Relaxed point defects in CdIn2SSe3 (R-3m)

Each is one defect in a periodic cell, named by the atoms that it adds and removes. Nearby atoms may have rearranged, and its site needn't be the most stable one. Unless it was free, the lattice is the bulk crystal's, which may come from another functional.

In in place of one S atom (Cd8In17S7Se24, charge -1), relaxed in r2SCAN+rVV10:
56
Lattice="-7.9533 -4.5918 6.4995 0 9.1837 6.4995 -7.9533 4.5918 -6.4995" pbc="T T T"
Cd -7.967 4.599 -4.191
In -11.814 2.339 -3.253
In -4.099 2.343 -3.251
In -7.958 9.103 -3.273
Se -7.965 11.329 -1.662
Se -9.982 1.213 -1.583
Se -5.912 1.205 -1.577
Se -13.755 1.26 -1.645
Se -2.15 1.26 -1.646
Se -11.779 4.488 -1.572
Se -4.132 4.491 -1.57
In -7.926 4.759 -1.567
In -7.876 6.924 0.106
In -9.849 3.328 0.236
In -6.069 3.332 0.25
S -11.935 2.265 1.316
S -3.976 2.262 1.319
S -7.943 9.204 1.275
Se -9.841 5.627 1.734
Se -6.027 5.615 1.784
Se -7.966 2.314 1.893
Cd -11.962 6.861 2.62
Cd -3.918 6.892 2.633
Cd -7.956 -0.169 2.659
In -7.962 4.634 3.398
Cd -11.854 2.303 3.834
Cd -4.04 2.317 3.841
Cd -7.942 9.102 3.785
Se -13.913 3.609 4.82
Se -1.957 3.564 4.841
Se -9.835 3.515 5.015
Se -6.074 3.511 5.013
Se -7.962 6.787 5.037
S -7.958 0.018 5.141
S -11.853 6.902 5.129
S -4.051 6.893 5.137
In -9.978 -1.101 6.429
In -5.933 -1.097 6.427
In -2.048 5.713 6.384
In -13.873 5.752 6.38
In -11.896 9.179 6.411
In -3.997 9.172 6.416
In -7.949 2.303 6.538
In -9.958 5.739 6.589
In -5.959 5.735 6.585
Se -7.953 -2.124 7.924
S -7.955 4.608 7.901
Se -2.119 7.928 7.926
Se -13.787 7.951 7.928
Se -9.816 1.074 8.071
Se -6.09 1.073 8.071
Se -11.976 4.734 8.113
Se -3.945 4.721 8.118
Se -10.114 7.979 8.12
Se -5.799 7.976 8.116
Cd -7.95 4.606 10.426

In in place of one S atom (Cd8In17S7Se24, charge -3), relaxed in r2SCAN+rVV10:
56
Lattice="-7.9533 -4.5918 6.4995 0 9.1837 6.4995 -7.9533 4.5918 -6.4995" pbc="T T T"
Cd -7.954 4.593 -4.102
In -11.863 2.324 -3.247
In -4.039 2.325 -3.247
In -7.951 9.049 -3.22
Se -13.787 1.213 -1.621
Se -2.115 1.214 -1.619
Se -7.952 11.291 -1.627
In -7.955 4.676 -1.485
In -9.913 3.513 0.068
In -5.986 3.525 0.068
In -7.945 6.834 0.214
S -11.924 2.31 1.24
S -3.978 2.314 1.24
S -7.952 9.194 1.278
Se -7.948 2.373 1.792
Se -9.906 5.701 1.884
Se -5.992 5.704 1.886
Cd -7.956 -0.028 2.685
Cd -12.012 6.937 2.69
Cd -3.884 6.938 2.69
In -7.951 4.546 3.352
Cd -11.824 2.377 3.746
Cd -4.076 2.377 3.747
Cd -7.945 9.081 3.787
Se -11.78 -0.059 4.78
Se -4.12 -0.058 4.778
Se -10.051 10.287 4.838
Se -5.851 10.296 4.844
Se -13.917 3.52 4.865
Se -1.982 3.516 4.866
Se -9.818 3.496 5.035
Se -6.082 3.497 5.035
Se -7.954 6.741 4.992
S -7.951 0.027 5.179
S -11.915 6.88 5.176
S -3.995 6.881 5.175
In -9.942 -1.104 6.421
In -5.956 -1.102 6.417
In -13.87 5.696 6.423
In -2.039 5.692 6.417
In -11.88 9.168 6.441
In -4.023 9.169 6.442
In -7.948 2.294 6.597
In -9.93 5.745 6.551
In -5.98 5.749 6.553
Se -7.947 -2.143 7.949
S -7.952 4.594 7.916
Se -13.778 7.94 7.964
Se -2.126 7.936 7.961
Se -9.805 1.057 8.126
Se -6.094 1.056 8.126
Se -11.915 4.735 8.102
Se -3.992 4.735 8.1
Se -10.049 7.958 8.097
Se -5.855 7.96 8.099
Cd -7.95 4.558 10.433

In in place of one S atom (Cd8In17S7Se24, charge +2, atomic moments summing to 0.6 μB), relaxed in r2SCAN+rVV10:
56
Lattice="-7.9533 -4.5918 6.4995 0 9.1837 6.4995 -7.9533 4.5918 -6.4995" pbc="T T T"
Cd -7.946 4.592 -6.253
Se -9.973 3.427 -4.783
Se -5.928 3.435 -4.772
Se -7.947 6.92 -4.783
In -11.972 2.296 -3.185
In -7.943 9.231 -3.192
In -7.988 4.569 -2.805
Se -13.87 1.172 -1.509
Se -5.817 1.25 -1.496
Se -2.032 1.172 -1.509
Se -10.081 1.252 -1.491
Se -11.918 4.427 -1.47
Se -3.977 4.424 -1.464
Se -9.785 8.115 -1.485
Se -6.108 8.126 -1.474
Se -7.952 11.428 -1.497
In -11.939 -0.041 0.081
In -3.964 -0.047 0.071
In -13.962 3.443 0.089
In -1.934 3.44 0.099
In -9.966 10.36 0.081
In -5.941 10.377 0.1
In -10.159 3.309 0.262
In -5.741 3.303 0.26
In -7.945 7.152 0.251
S -12.048 2.214 1.507
S -3.853 2.208 1.506
Se -9.793 5.658 1.534
Se -6.105 5.656 1.531
S -7.952 9.329 1.51
Se -7.952 2.466 1.552
Cd -7.95 0.028 2.645
Cd -3.996 6.885 2.645
Cd -11.905 6.884 2.651
In -11.873 -2.293 3.317
In -7.952 4.612 3.275
Cd -11.963 2.271 4.053
Cd -3.946 2.277 4.051
Cd -7.953 9.21 4.058
Se -9.829 3.506 4.909
Se -6.075 3.508 4.911
Se -7.952 6.759 4.933
S -7.951 -0.031 5.19
S -11.948 6.893 5.191
S -3.957 6.886 5.186
In -7.952 2.266 6.481
In -9.968 5.732 6.485
In -5.941 5.732 6.492
S -7.953 4.582 7.741
Se -9.822 1.091 8.124
Se -6.074 1.09 8.12
Se -11.925 4.734 8.141
Se -3.977 4.73 8.137
Se -10.038 7.956 8.118
Se -5.863 7.955 8.117
Cd -7.954 4.586 10.166

In in place of one S atom (Cd8In17S7Se24, charge -2, atomic moments summing to 0.6 μB), relaxed in r2SCAN+rVV10:
56
Lattice="-7.9533 -4.5918 6.4995 0 9.1837 6.4995 -7.9533 4.5918 -6.4995" pbc="T T T"
Cd -7.956 4.596 -4.132
In -11.853 2.328 -3.255
In -4.046 2.326 -3.253
In -7.95 9.063 -3.238
Se -13.774 1.23 -1.631
Se -10.029 1.164 -1.623
Se -5.864 1.154 -1.626
Se -2.121 1.229 -1.631
Se -11.937 4.512 -1.644
Se -3.953 4.511 -1.647
Se -7.953 11.302 -1.64
In -7.948 4.744 -1.51
In -9.889 3.428 0.138
In -6.02 3.431 0.122
In -7.946 6.885 0.209
S -11.931 2.29 1.276
S -3.977 2.293 1.272
S -7.953 9.211 1.292
Se -7.955 2.348 1.806
Se -9.897 5.65 1.828
Se -6.004 5.652 1.83
Cd -7.957 -0.083 2.667
Cd -12.001 6.913 2.658
Cd -3.903 6.916 2.658
In -7.948 4.563 3.364
Cd -11.84 2.351 3.787
Cd -4.059 2.353 3.784
Cd -7.947 9.105 3.806
Se -13.925 3.544 4.862
Se -1.975 3.542 4.86
Se -9.819 3.497 5.024
Se -6.08 3.497 5.027
Se -7.953 6.755 4.998
S -7.95 0.028 5.155
S -11.888 6.894 5.155
S -4.021 6.891 5.155
In -9.95 -1.101 6.42
In -5.951 -1.099 6.416
In -13.87 5.717 6.406
In -2.042 5.712 6.401
In -11.894 9.175 6.436
In -4.002 9.174 6.435
In -7.95 2.298 6.585
In -9.94 5.743 6.552
In -5.97 5.747 6.557
Se -7.949 -2.135 7.934
S -7.952 4.606 7.903
Se -13.781 7.938 7.957
Se -2.121 7.933 7.953
Se -9.808 1.058 8.108
Se -6.094 1.058 8.106
Se -11.933 4.733 8.099
Se -3.973 4.731 8.102
Se -10.073 7.968 8.099
Se -5.83 7.974 8.102
Cd -7.948 4.571 10.424

In in place of one S atom (Cd8In17S7Se24, charge +4, atomic moments summing to 0.6 μB), loosely relaxed in r2SCAN+rVV10:
56
Lattice="-7.9533 -4.5918 6.4995 0 9.1837 6.4995 -7.9533 4.5918 -6.4995" pbc="T T T"
Cd -7.956 4.705 -6.169
In -7.954 2.656 -3.293
In -7.955 9.243 -3.153
Se -5.919 1.348 -1.577
Se -9.985 1.353 -1.576
Se -13.847 1.167 -1.509
Se -2.063 1.166 -1.51
Se -11.929 4.407 -1.474
Se -3.98 4.404 -1.473
Se -9.771 8.133 -1.459
Se -6.134 8.137 -1.458
Se -7.955 11.438 -1.436
In -10.198 3.395 0.315
In -5.712 3.387 0.314
In -7.949 7.21 0.31
S -12.049 2.194 1.474
S -3.859 2.19 1.471
Se -7.956 2.483 1.498
Se -13.85 -1.116 1.645
Se -2.057 -1.122 1.641
Se -9.776 5.699 1.597
Se -6.128 5.696 1.594
S -7.953 9.453 1.6
Cd -7.953 0.058 2.646
Cd -11.939 6.892 2.639
Cd -3.969 6.892 2.638
In -11.831 -2.252 3.3
In -4.077 -2.25 3.302
In -7.952 4.502 3.297
Cd -11.996 2.257 4.016
Cd -3.912 2.259 4.012
Cd -7.953 8.904 4.147
Se -9.851 3.454 4.933
Se -6.054 3.455 4.935
Se -7.955 6.58 5.006
S -7.954 -0.009 5.158
S -11.89 6.904 5.17
S -4.017 6.901 5.17
In -7.952 2.248 6.503
In -9.989 5.658 6.541
In -5.921 5.66 6.544
In -13.836 5.812 6.532
In -2.074 5.805 6.532
In -11.833 9.173 6.471
In -4.069 9.169 6.468
In -9.859 -1.133 6.594
In -6.05 -1.134 6.595
S -7.955 4.55 7.791
Se -10.039 7.972 8.093
Se -5.867 7.974 8.091
Se -7.954 -2.195 8.176
Se -9.806 1.087 8.168
Se -6.102 1.086 8.169
Se -11.954 4.775 8.186
Se -3.957 4.775 8.188
Cd -7.955 4.561 10.208

In in place of one Se atom (Cd8In17S8Se23, charge +1), loosely relaxed in r2SCAN+rVV10:
56
Lattice="-7.9533 -4.5918 6.4995 0 9.1837 6.4995 -7.9533 4.5918 -6.4995" pbc="T T T"
Cd -7.986 4.484 -3.811
Se -9.809 8.148 -1.695
Se -7.969 11.327 -1.675
Se -13.776 1.162 -1.637
Se -10.039 1.19 -1.627
Se -5.883 1.277 -1.594
Se -11.889 4.436 -1.649
Se -4.187 4.638 -1.563
Se -2.064 1.251 -1.541
Se -5.968 8.11 -1.388
S -7.999 4.635 -1.309
In -13.847 3.417 -0.101
In -9.936 3.45 -0.061
In -4.034 0.041 -0.014
In -6.058 3.468 0.054
In -8.055 6.922 0.051
In -6.012 10.439 0.084
S -11.893 2.309 1.239
S -4.068 2.285 1.318
S -8.017 9.232 1.327
Se -13.77 -1.141 1.627
Se -8.034 2.457 1.611
Se -9.971 5.681 1.586
Se -15.632 2.337 1.711
Se -6.237 5.731 1.655
Cd -7.905 0.021 2.571
Cd -4.076 7.008 2.644
Cd -12.019 6.966 2.674
In -8.099 4.622 3.238
In -11.902 11.426 3.2
In -11.877 -2.182 3.339
In -15.653 4.424 3.394
Cd -12.037 2.341 3.692
Cd -3.944 2.218 3.804
Cd -7.934 9.135 3.856
Se -5.959 3.67 4.746
Se -8.071 6.715 4.948
S -7.76 0.031 5.072
Se -9.875 3.305 5.074
S -4 6.948 5.133
S -11.944 6.841 5.183
In -7.559 2.322 6.235
In -2.007 5.788 6.431
In -6.005 5.793 6.48
In -11.882 9.151 6.458
In -9.987 5.666 6.591
In -9.666 -1.335 6.701
In -10.717 1.176 7.08
S -7.947 4.476 7.787
Se -3.996 4.719 7.996
Se -2.119 7.986 8.038
Se -6.141 1.058 8.089
Se -5.848 7.944 8.064
Se -10.034 7.98 8.104
Se -11.987 4.859 8.208
Cd -7.964 4.593 10.317

In in place of one Se atom (Cd8In17S8Se23, charge +3), relaxed in r2SCAN+rVV10:
56
Lattice="-7.9533 -4.5918 6.4995 0 9.1837 6.4995 -7.9533 4.5918 -6.4995" pbc="T T T"
Cd -7.931 4.607 -3.864
In -11.922 2.286 -3.213
Se -13.798 1.201 -1.556
Se -11.913 4.464 -1.561
Se -9.764 8.118 -1.618
Se -7.929 11.291 -1.621
Se -10.08 1.233 -1.531
Se -3.892 4.441 -1.528
Se -5.938 8.024 -1.543
S -7.882 4.567 -1.333
In -13.894 3.436 0.003
In -5.946 3.361 -0.043
In -9.91 3.465 0.007
In -7.917 6.857 -0.012
In -9.869 10.295 0.055
In -3.042 6.274 1.119
S -11.907 2.294 1.317
S -3.906 2.303 1.272
S -7.883 9.152 1.338
Se -7.9 2.429 1.583
Se -9.783 5.666 1.603
Se -5.943 5.745 1.56
Cd -11.909 6.875 2.639
Cd -7.955 0.013 2.665
In -7.901 4.587 3.213
Cd -5.365 7.702 3.311
In -15.694 4.473 3.387
Cd -11.831 2.235 3.786
Cd -3.858 2.22 3.801
Cd -8.104 9.253 3.849
Se -5.908 3.611 4.791
Se -2.097 10.183 4.796
Se -7.857 6.777 4.856
Se -5.819 10.297 4.86
Se -9.762 3.45 4.975
S -7.991 0.022 5.215
S -11.867 6.845 5.169
S -3.948 6.871 5.198
In -9.842 -1.477 6.274
In -7.629 2.381 6.294
In -13.862 5.735 6.496
In -9.863 5.759 6.468
In -11.926 9.153 6.517
In -5.883 5.769 6.562
In -3.954 9.106 6.571
S -7.901 4.55 7.771
Se -7.988 -2.104 8.089
Se -6.139 1.095 8.095
Se -11.922 4.578 8.064
Se -3.924 4.708 8.115
Se -13.773 7.944 8.11
Se -10.027 7.923 8.09
Se -2.06 7.935 8.119
Se -5.851 7.975 8.151
In -11.898 6.823 9.707
Cd -7.823 4.514 10.296

In in place of one Se atom (Cd8In17S8Se23, charge +5), relaxed in r2SCAN+rVV10:
56
Lattice="-7.9533 -4.5918 6.4995 0 9.1837 6.4995 -7.9533 4.5918 -6.4995" pbc="T T T"
Cd -7.948 4.589 -3.84
Se -13.805 1.181 -1.603
Se -10.057 1.221 -1.583
Se -11.909 4.472 -1.605
Se -9.755 8.104 -1.616
Se -7.917 11.286 -1.624
Se -3.86 4.575 -1.38
S -7.829 4.572 -1.305
In -9.889 3.471 -0.081
In -5.975 3.293 0.019
In -7.95 6.838 0.005
In -4.05 6.937 0.119
In -9.859 10.282 0.06
S -11.899 2.293 1.146
S -3.909 2.301 1.264
S -7.834 9.123 1.3
Se -7.956 2.43 1.626
Se -9.792 5.627 1.619
Se -5.878 5.745 1.59
Cd -7.938 -0.007 2.698
Cd -11.904 6.895 2.656
In -11.914 -2.257 3.259
In -15.76 4.509 3.349
In -7.981 4.559 3.25
In -11.921 11.468 3.255
Cd -5.358 7.691 3.395
Cd -11.797 2.164 3.515
Cd -3.875 2.234 3.792
Cd -8.089 9.244 3.806
Se -5.956 3.624 4.764
Se -7.883 6.755 4.844
Se -2.128 10.227 4.779
Se -5.814 10.317 4.849
Se -13.833 3.4 4.907
S -8.003 0.023 5.241
Se -9.89 3.306 5.151
S -11.851 6.793 5.191
S -3.944 6.862 5.246
In -9.803 -1.504 6.333
In -7.563 2.353 6.342
In -5.96 -1.16 6.421
In -11.912 9.133 6.429
In -13.875 5.792 6.516
In -9.835 5.802 6.52
In -5.886 5.767 6.579
In -3.946 9.101 6.584
S -7.916 4.538 7.756
Se -7.944 -2.12 8.114
Se -6.098 1.046 8.114
Se -11.915 4.536 8.096
Se -3.919 4.694 8.1
Se -2.043 7.924 8.108
Se -13.745 7.986 8.125
Se -10.057 7.962 8.124
Se -5.863 7.981 8.136
Cd -7.857 4.526 10.284

In in place of one Se atom (Cd8In17S8Se23, charge -1), relaxed in r2SCAN+rVV10:
56
Lattice="-7.9533 -4.5918 6.4995 0 9.1837 6.4995 -7.9533 4.5918 -6.4995" pbc="T T T"
Cd -7.987 4.471 -3.784
Se -11.807 4.435 -1.655
Se -9.999 1.197 -1.617
Se -5.877 1.289 -1.575
Se -2.118 1.235 -1.515
Se -3.939 4.53 -1.514
Se -5.989 8.047 -1.416
S -7.921 4.61 -1.302
In -13.802 3.424 -0.13
In -4.051 0.034 0.031
In -9.875 3.423 -0.01
In -8.051 6.921 0.011
In -6.01 10.408 0.032
In -5.912 3.524 0.072
S -11.866 2.284 1.271
S -8.021 9.239 1.288
S -4.035 2.25 1.389
Se -9.885 5.702 1.535
Se -15.616 2.237 1.612
Se -7.93 2.452 1.602
Se -13.96 5.578 1.569
Se -6.185 5.749 1.645
Cd -7.946 0 2.576
Cd -11.964 6.875 2.675
Cd -4.071 6.983 2.737
In -11.842 11.418 3.192
In -11.93 -2.214 3.303
In -15.574 4.331 3.256
In -8.017 4.649 3.255
Cd -11.964 2.259 3.768
Cd -7.898 9.162 3.818
Cd -4.081 2.291 3.902
Se -1.846 3.548 4.731
Se -0.018 6.698 4.743
Se -9.954 3.644 4.774
Se -13.73 10.337 4.845
Se -8.001 6.788 4.947
S -7.804 -0.146 5.048
Se -6.152 3.525 4.959
S -11.957 6.892 5.18
S -4.085 6.927 5.233
In -8.036 2.227 6.402
In -2.028 5.759 6.359
In -9.985 5.717 6.545
In -11.899 9.18 6.469
In -6.039 5.758 6.58
In -9.725 -1.252 6.656
S -7.985 4.704 7.884
In -10.039 1.182 7.973
Se -3.951 4.676 8.023
Se -2.079 7.954 8.013
Se -13.803 8.011 8.095
Se -10.078 7.995 8.09
Se -5.826 7.964 8.129
Se -12.005 4.814 8.151
Cd -7.986 4.639 10.389

In in place of one Se atom (Cd8In17S8Se23, charge -3), relaxed in r2SCAN+rVV10:
56
Lattice="-7.9533 -4.5918 6.4995 0 9.1837 6.4995 -7.9533 4.5918 -6.4995" pbc="T T T"
Cd -7.928 4.544 -3.855
In -4.002 2.353 -3.23
Se -4.116 4.539 -1.668
Se -9.998 1.177 -1.607
Se -5.881 1.239 -1.582
Se -11.855 4.411 -1.639
Se -9.881 8.074 -1.596
Se -6.136 8.171 -1.568
Se -2.171 1.282 -1.529
Se -7.952 11.504 -1.473
S -7.96 4.574 -1.345
In -13.839 3.359 -0.06
In -9.91 3.424 -0.025
In -5.932 3.5 0.03
In -8.041 6.905 -0.035
In -6.018 10.381 0.028
In -4.027 0.026 0.052
S -11.849 2.236 1.289
S -8.005 9.2 1.327
S -4.12 2.224 1.417
Se -13.699 5.619 1.447
Se -15.692 2.276 1.547
Se -7.951 2.435 1.568
Se -9.816 5.665 1.574
Se -6.167 5.74 1.585
Cd -7.939 0.002 2.559
Cd -11.83 6.914 2.689
Cd -4.021 6.913 2.693
In -15.734 4.653 3.097
In -8.002 4.602 3.246
In -11.863 11.45 3.212
Cd -12.045 2.374 3.797
Cd -7.905 9.129 3.838
Cd -4.067 2.285 3.94
Se -9.921 3.548 4.813
Se -6.154 3.536 4.936
Se -8.003 6.746 4.941
Se -13.707 10.323 4.857
S -7.768 -0.15 5.01
S -11.914 6.86 5.182
S -4.081 6.925 5.226
In -2.02 5.744 6.384
In -7.913 2.141 6.493
In -9.971 5.636 6.54
In -11.868 9.141 6.476
In -9.853 -1.105 6.562
In -6.022 5.741 6.567
S -7.956 4.688 7.921
Se -3.942 4.709 8.058
Se -12.014 4.764 8.124
Se -10.045 7.941 8.079
Se -13.777 7.975 8.082
Se -5.846 7.952 8.098
Se -2.09 7.958 8.062
In -9.86 1.136 8.175
Cd -8.008 4.715 10.427

In in place of one Se atom (Cd8In17S8Se23, charge +2, atomic moments summing to 0.6 μB), relaxed in r2SCAN+rVV10:
56
Lattice="-7.9533 -4.5918 6.4995 0 9.1837 6.4995 -7.9533 4.5918 -6.4995" pbc="T T T"
Cd -7.957 4.619 -3.858
In -11.917 2.279 -3.219
Se -5.83 1.135 -1.606
Se -13.793 1.198 -1.558
Se -11.9 4.46 -1.569
Se -9.756 8.111 -1.624
Se -7.915 11.282 -1.629
Se -10.071 1.223 -1.54
Se -3.856 4.444 -1.531
Se -5.916 8.004 -1.544
S -7.92 4.584 -1.34
In -13.884 3.442 -0.01
In -5.946 3.394 -0.03
In -9.91 3.465 0.008
In -7.917 6.852 -0.007
In -9.886 10.309 0.036
In -3.046 6.296 1.089
S -11.91 2.297 1.301
S -3.877 2.298 1.274
S -7.901 9.157 1.324
Se -7.926 2.431 1.598
Se -9.8 5.675 1.609
Se -5.951 5.729 1.561
Cd -11.934 6.888 2.646
Cd -7.977 0.024 2.672
In -7.904 4.589 3.221
Cd -5.422 7.735 3.313
In -15.674 4.455 3.393
Cd -11.785 2.212 3.764
Cd -3.827 2.212 3.788
Cd -8.079 9.238 3.845
Se -5.893 3.598 4.788
Se -2.076 10.176 4.795
Se -7.879 6.772 4.883
Se -9.756 3.426 4.976
S -7.977 0.013 5.218
S -11.907 6.86 5.163
S -3.952 6.878 5.194
In -9.826 -1.486 6.277
In -7.62 2.375 6.297
In -13.862 5.729 6.503
In -9.884 5.758 6.481
In -11.932 9.149 6.518
In -5.888 5.771 6.555
In -3.961 9.112 6.569
S -7.883 4.534 7.776
Se -7.967 -2.108 8.084
Se -6.134 1.088 8.099
Se -11.904 4.586 8.06
Se -3.938 4.709 8.109
Se -13.789 7.946 8.123
Se -10.046 7.947 8.111
Se -2.068 7.944 8.117
Se -5.857 7.978 8.158
In -11.905 6.822 9.722
Cd -7.793 4.495 10.285

In in place of one Se atom (Cd8In17S8Se23, charge +4, atomic moments summing to 0.6 μB), relaxed in r2SCAN+rVV10:
56
Lattice="-7.9533 -4.5918 6.4995 0 9.1837 6.4995 -7.9533 4.5918 -6.4995" pbc="T T T"
Cd -7.954 4.605 -3.851
Se -13.806 1.187 -1.6
Se -10.071 1.223 -1.581
Se -11.913 4.468 -1.606
Se -9.74 8.108 -1.624
Se -7.911 11.275 -1.627
Se -3.879 4.492 -1.477
Se -5.85 7.964 -1.51
S -7.854 4.569 -1.317
In -9.901 3.467 -0.064
In -5.973 3.313 0.011
In -7.957 6.835 0.015
In -9.86 10.284 0.052
In -3.876 6.828 0.277
S -11.912 2.294 1.186
S -3.904 2.306 1.267
S -7.856 9.133 1.315
Se -7.949 2.427 1.604
Se -9.828 5.641 1.596
Se -5.99 5.721 1.623
Cd -11.919 6.893 2.649
Cd -7.944 -0.002 2.67
In -11.936 -2.26 3.247
In -8.001 4.569 3.245
In -11.924 11.467 3.253
In -15.678 4.465 3.388
Cd -5.341 7.681 3.356
Cd -11.774 2.178 3.579
Cd -3.864 2.237 3.798
Cd -8.085 9.243 3.828
Se -5.935 3.622 4.767
Se -2.117 10.215 4.784
Se -7.882 6.768 4.862
Se -5.824 10.311 4.869
Se -9.813 3.385 5.036
S -8.001 0.026 5.222
S -11.862 6.809 5.182
S -3.943 6.867 5.232
In -9.819 -1.491 6.304
In -7.578 2.364 6.31
In -5.959 -1.157 6.432
In -11.921 9.137 6.447
In -13.876 5.786 6.522
In -9.843 5.797 6.515
In -5.89 5.762 6.563
In -3.946 9.108 6.576
S -7.915 4.531 7.761
Se -7.957 -2.112 8.098
Se -6.112 1.058 8.101
Se -11.934 4.628 8.122
Se -3.924 4.698 8.096
Se -2.051 7.927 8.106
Se -13.776 7.998 8.104
Se -10.052 7.958 8.108
Se -5.86 7.973 8.133
Cd -7.854 4.515 10.289

In in place of one Se atom (Cd8In17S8Se23, charge -2, atomic moments summing to 0.6 μB), relaxed in r2SCAN+rVV10:
56
Lattice="-7.9533 -4.5918 6.4995 0 9.1837 6.4995 -7.9533 4.5918 -6.4995" pbc="T T T"
Cd -7.948 4.527 -3.829
In -4.003 2.348 -3.227
Se -9.846 8.107 -1.658
Se -10.001 1.19 -1.612
Se -5.883 1.252 -1.581
Se -11.842 4.423 -1.641
Se -4.04 4.52 -1.616
Se -7.961 11.397 -1.62
Se -2.155 1.259 -1.528
Se -6.097 8.126 -1.54
S -7.946 4.591 -1.33
In -13.829 3.375 -0.078
In -4.04 0.032 0.048
In -9.902 3.426 -0.02
In -5.93 3.502 0.038
In -8.03 6.912 -0.023
In -6.017 10.382 0.019
S -11.858 2.252 1.29
S -8.01 9.215 1.309
S -4.077 2.243 1.401
Se -13.794 5.59 1.53
Se -9.837 5.682 1.549
Se -15.683 2.273 1.57
Se -7.944 2.44 1.579
Se -6.165 5.734 1.606
Cd -7.951 0.005 2.58
Cd -11.864 6.908 2.688
Cd -4.04 6.933 2.714
In -15.717 4.532 3.137
In -8.006 4.615 3.246
In -11.859 11.442 3.209
Cd -12.006 2.33 3.798
Cd -7.909 9.14 3.828
Cd -4.06 2.293 3.923
Se -9.916 3.566 4.813
Se -6.144 3.538 4.944
Se -8.005 6.759 4.938
Se -13.716 10.325 4.859
S -7.787 -0.139 5.041
S -11.926 6.87 5.183
S -4.083 6.931 5.233
In -2.027 5.754 6.386
In -7.922 2.186 6.483
In -9.975 5.661 6.538
In -11.872 9.153 6.479
In -9.819 -1.159 6.584
In -6.028 5.76 6.566
S -7.958 4.707 7.908
Se -3.95 4.703 8.048
Se -2.087 7.963 8.044
In -9.906 1.168 8.112
Se -12.018 4.775 8.125
Se -13.797 7.985 8.074
Se -10.059 7.953 8.085
Se -5.84 7.965 8.12
Cd -7.998 4.688 10.416

In in place of one Cd atom (Cd7In17S8Se24, charge +1), loosely relaxed in r2SCAN+rVV10:
56
Lattice="-7.9533 -4.5918 6.4995 0 9.1837 6.4995 -7.9533 4.5918 -6.4995" pbc="T T T"
In -7.952 4.599 -3.916
In -11.954 2.282 -3.223
In -3.949 2.279 -3.224
In -7.951 9.213 -3.226
Se -13.81 1.205 -1.564
Se -10.051 1.218 -1.594
Se -5.851 1.219 -1.594
Se -2.092 1.207 -1.564
Se -11.924 4.458 -1.59
Se -3.98 4.457 -1.591
Se -9.821 8.092 -1.595
Se -6.082 8.092 -1.594
Se -7.954 11.356 -1.566
S -7.951 4.586 -1.426
In -11.904 0.011 -0.011
In -3.996 0.01 -0.012
In -9.959 3.434 0.002
In -5.946 3.434 0.003
In -13.898 3.454 -0.013
In -2.008 3.457 -0.012
In -7.952 6.901 0.001
In -9.941 10.302 -0.015
In -5.967 10.305 -0.014
S -11.933 2.294 1.339
S -3.971 2.294 1.339
S -7.953 9.186 1.337
Se -7.953 2.438 1.564
Se -9.817 5.666 1.569
Se -6.086 5.667 1.567
Cd -7.953 0.014 2.631
Cd -11.922 6.898 2.633
Cd -3.98 6.897 2.632
In -7.951 4.59 3.249
Cd -11.914 2.294 3.867
Cd -3.99 2.293 3.866
Cd -7.95 9.159 3.864
Se -9.825 3.51 4.911
Se -6.078 3.51 4.914
Se -7.955 6.753 4.914
S -7.953 -0.016 5.168
S -11.942 6.892 5.171
S -3.962 6.892 5.17
In -7.95 2.296 6.499
In -9.942 5.738 6.495
In -5.966 5.742 6.495
S -7.95 4.593 7.837
Se -7.951 -2.187 8.107
Se -9.82 1.073 8.089
Se -6.082 1.072 8.09
Se -11.939 4.736 8.085
Se -3.97 4.737 8.086
Se -13.829 7.98 8.112
Se -10.068 7.968 8.089
Se -5.835 7.969 8.09
Se -2.075 7.979 8.111
Cd -7.951 4.581 10.352
